Relaxed structures from a DFT study of the gas-phase ligand exchange AlF3 + Si2H6 → AlHF2 + SiH3SiH2F

They can include metastable forms and fragments. Learned potentials proposed many of the starting structures.

A free molecule (1 F, 5 H and 2 Si atoms, singlet), relaxed in ωB97X-D3(BJ):
8
pbc="F F F"
F -1.463 1.36 1.057
Si -0.743 -0.072 0.877
H -0.063 -0.399 2.157
H -1.803 -1.082 0.624
Si 0.771 0.04 -0.893
H 1.427 -1.288 -1.037
H 1.81 1.068 -0.626
H 0.066 0.372 -2.159
